Relaxed structures: Fm-3m Al(110) on Pnma LaGaO3(100)

4 cells of Al(110) on 1 of LaGaO3(100), with [1-10] along [001]; the film is strained by −2.1% and −2.3% in the plane and +2.4% along its normal. The learned potential PET-MAD placed the film on the substrate, for up to three pairs of terminations. DFT then relaxed up to 6 Å on each side of the interface, with the rest of the substrate held and the rest of the film rigid, and the same atoms of each slab alone.

The interface (Al36Ga14La14O42), relaxed in r2SCAN+rVV10:
106
Lattice="5.5103 0 0 0 7.7711 0 0 0 44.8" pbc="T T F"
O 1.032 3.967 6.581
O 1.028 7.688 6.581
La 0.16 1.944 7.428
O 3.164 5.83 7.433
O 2.596 1.939 7.609
Ga 2.615 3.963 7.623
La 0.061 5.83 7.644
Ga 2.613 7.696 7.622
O 4.293 0.219 8.683
O 4.291 3.667 8.679
O 1.589 4.148 9.216
O 1.587 7.505 9.214
La 2.841 1.942 10.137
O 0.347 1.943 10.279
Ga 5.508 3.898 10.297
O 5.153 5.828 10.287
Ga 5.508 7.759 10.297
La 2.749 5.828 10.491
O 4.005 0.286 11.541
O 4.006 3.598 11.541
O 1.233 4.173 11.843
O 1.233 7.484 11.843
La 5.482 1.943 12.947
O 3.137 5.828 13.019
Ga 2.755 0 13.069
O 2.374 1.943 13.119
Ga 2.755 3.886 13.069
La 0.028 5.828 13.191
O 4.277 0.287 14.295
O 4.277 3.599 14.295
O 1.522 4.173 14.588
O 1.522 7.484 14.588
La 2.784 1.943 15.693
Ga 0 0 15.814
Ga 0 3.886 15.814
O 5.129 5.828 15.765
O 0.382 1.943 15.864
La 2.727 5.828 15.936
O 3.988 0.287 17.04
O 3.988 3.599 17.04
O 1.233 4.173 17.334
O 1.233 7.484 17.334
La 5.482 1.943 18.438
O 3.137 5.828 18.51
Ga 2.755 0 18.56
O 2.374 1.943 18.609
Ga 2.755 3.886 18.56
La 0.028 5.828 18.681
O 4.283 0.263 19.772
O 4.283 3.623 19.772
O 1.522 4.167 20.086
O 1.522 7.489 20.086
La 2.793 1.942 21.213
Ga 0.001 0.001 21.284
O 0.361 1.943 21.326
Ga 0.001 3.884 21.283
O 5.18 5.828 21.303
La 2.733 5.829 21.439
O 3.995 0.238 22.496
O 3.995 3.647 22.495
O 1.226 4.124 22.866
O 1.227 7.533 22.866
La 0.031 1.942 23.834
O 2.444 1.943 23.904
O 3.062 5.828 23.911
La 5.477 5.829 24.04
Ga 2.793 0.028 24.107
Ga 2.794 3.857 24.105
O 4.498 0.136 25.1
O 4.498 3.749 25.1
Al 1.709 3.898 26.824
Al 1.709 7.757 26.823
Al 4.455 0.045 26.855
Al 4.455 3.839 26.855
Al 0.311 5.828 28.149
Al 0.34 1.942 28.196
Al 3.086 1.942 28.228
Al 3.106 5.827 28.192
Al 1.707 3.896 29.651
Al 4.469 3.89 29.693
Al 1.707 7.758 29.651
Al 4.47 7.765 29.693
Al 0.342 1.942 31.084
Al 3.081 1.942 31.08
Al 0.346 5.827 31.086
Al 3.075 5.827 31.082
Al 1.71 3.884 32.554
Al 4.465 3.884 32.554
Al 1.71 7.77 32.554
Al 4.465 7.77 32.554
Al 0.334 1.94 34.014
Al 3.089 1.94 34.014
Al 0.334 5.826 34.014
Al 3.089 5.826 34.014
Al 1.712 -0.001 35.425
Al 4.467 -0.001 35.425
Al 1.712 3.885 35.425
Al 4.467 3.885 35.425
Al 0.335 1.941 36.898
Al 3.09 1.941 36.898
Al 0.335 5.827 36.898
Al 3.09 5.827 36.898
Al 1.713 0 38.278
Al 4.468 0 38.278
Al 1.713 3.885 38.278
Al 4.468 3.885 38.278

The strained slab of Fm-3m Al(110) alone (Al36), relaxed in r2SCAN+rVV10:
36
Lattice="5.5103 0 0 0 7.7711 0 0 0 25.6" pbc="T T F"
Al 1.74 3.884 7.165
Al 4.496 3.884 7.165
Al 1.74 7.77 7.165
Al 4.496 7.77 7.165
Al 0.363 1.942 8.479
Al 3.118 1.941 8.479
Al 0.363 5.827 8.479
Al 3.118 5.827 8.479
Al 1.74 3.884 9.936
Al 4.495 3.884 9.936
Al 1.74 7.77 9.936
Al 4.495 7.77 9.936
Al 0.362 1.942 11.345
Al 3.117 1.942 11.345
Al 0.362 5.827 11.345
Al 3.117 5.827 11.345
Al 1.739 3.884 12.797
Al 4.494 3.884 12.797
Al 1.739 7.77 12.797
Al 4.494 7.77 12.797
Al 0.363 1.94 14.258
Al 3.118 1.94 14.258
Al 0.363 5.826 14.258
Al 3.118 5.826 14.258
Al 1.741 -0.001 15.668
Al 4.496 -0.001 15.668
Al 1.741 3.885 15.668
Al 4.496 3.885 15.668
Al 0.364 1.941 17.141
Al 3.119 1.941 17.141
Al 0.364 5.827 17.141
Al 3.119 5.827 17.141
Al 1.742 0 18.521
Al 4.497 0 18.521
Al 1.742 3.885 18.521
Al 4.497 3.885 18.521

The interface (Al36Ga14La14O42), relaxed in r2SCAN+rVV10:
106
Lattice="5.5103 0 0 0 7.7711 0 0 0 44.8" pbc="T T F"
O 1.026 3.901 6.637
O 4.745 7.749 6.591
O 2.537 1.768 7.544
La 0.128 1.846 7.619
O 2.949 5.832 7.583
Ga 3.117 7.728 7.573
Ga 2.582 3.889 7.657
La 0.034 5.755 7.673
O 4.255 3.638 8.602
O 1.3 7.517 8.973
O 4.018 0.18 9.195
O 1.591 4.049 9.285
La 2.779 1.924 10.279
O 5.134 5.769 10.316
O 0.307 1.94 10.37
Ga 0.008 3.883 10.399
La 2.716 5.895 10.432
Ga 5.49 7.729 10.388
O 3.98 3.593 11.571
O 4.046 0.281 11.719
O 1.233 4.173 11.899
O 1.233 7.484 11.899
La 5.482 1.943 13.003
Ga 2.755 0 13.125
Ga 2.755 3.886 13.125
O 3.137 5.828 13.075
O 2.374 1.943 13.174
La 0.028 5.828 13.247
O 4.277 0.287 14.351
O 4.277 3.599 14.351
O 1.522 4.173 14.644
O 1.522 7.484 14.644
La 2.784 1.943 15.748
O 5.129 5.828 15.82
Ga 0 0 15.87
O 0.382 1.943 15.92
Ga 0 3.886 15.87
La 2.727 5.828 15.992
O 3.988 0.287 17.096
O 3.988 3.599 17.096
O 1.233 4.173 17.39
O 1.233 7.484 17.39
La 5.482 1.943 18.494
Ga 2.755 0 18.616
Ga 2.755 3.886 18.616
O 3.137 5.828 18.566
O 2.374 1.943 18.665
La 0.028 5.828 18.737
O 4.293 3.63 19.806
O 4.226 0.28 19.91
O 1.526 4.161 20.136
O 1.487 7.477 20.095
Ga 0.031 0.015 21.347
La 2.798 1.948 21.301
Ga 5.5 3.889 21.321
O 5.171 5.853 21.346
O 0.368 1.945 21.368
La 2.73 5.811 21.468
O 3.985 3.656 22.51
O 4.161 0.258 22.774
O 1.334 7.528 22.835
O 1.197 4.154 22.879
La 0.035 2.021 23.885
O 2.42 1.99 23.889
O 3.094 5.817 23.91
La 5.452 5.832 24.01
Ga 2.758 0.042 24.15
Ga 2.732 3.895 24.231
O 4.497 3.781 25.119
O 0.138 0.103 25.589
Al 1.645 0.072 26.689
Al 4.317 0.095 26.831
Al 1.669 3.973 26.79
Al 4.422 3.91 26.876
Al 0.297 2.044 28.244
Al 3.023 2.013 28.189
Al 0.286 5.859 28.198
Al 3.049 5.891 28.164
Al 1.665 0.058 29.613
Al 4.427 0.064 29.641
Al 1.675 3.964 29.659
Al 4.417 3.961 29.7
Al 0.293 1.99 31.083
Al 3.043 1.995 31.073
Al 0.296 5.919 31.081
Al 3.041 5.913 31.078
Al 1.663 0.068 32.551
Al 4.418 0.068 32.551
Al 1.663 3.954 32.551
Al 4.418 3.954 32.551
Al 0.286 2.01 34.012
Al 3.042 2.01 34.012
Al 0.286 5.895 34.012
Al 3.042 5.895 34.012
Al 1.665 0.069 35.422
Al 4.42 0.069 35.422
Al 1.665 3.954 35.422
Al 4.42 3.954 35.422
Al 0.288 2.011 36.895
Al 3.043 2.011 36.895
Al 0.288 5.896 36.895
Al 3.043 5.896 36.895
Al 1.666 0.069 38.275
Al 4.421 0.069 38.275
Al 1.666 3.954 38.275
Al 4.421 3.954 38.275
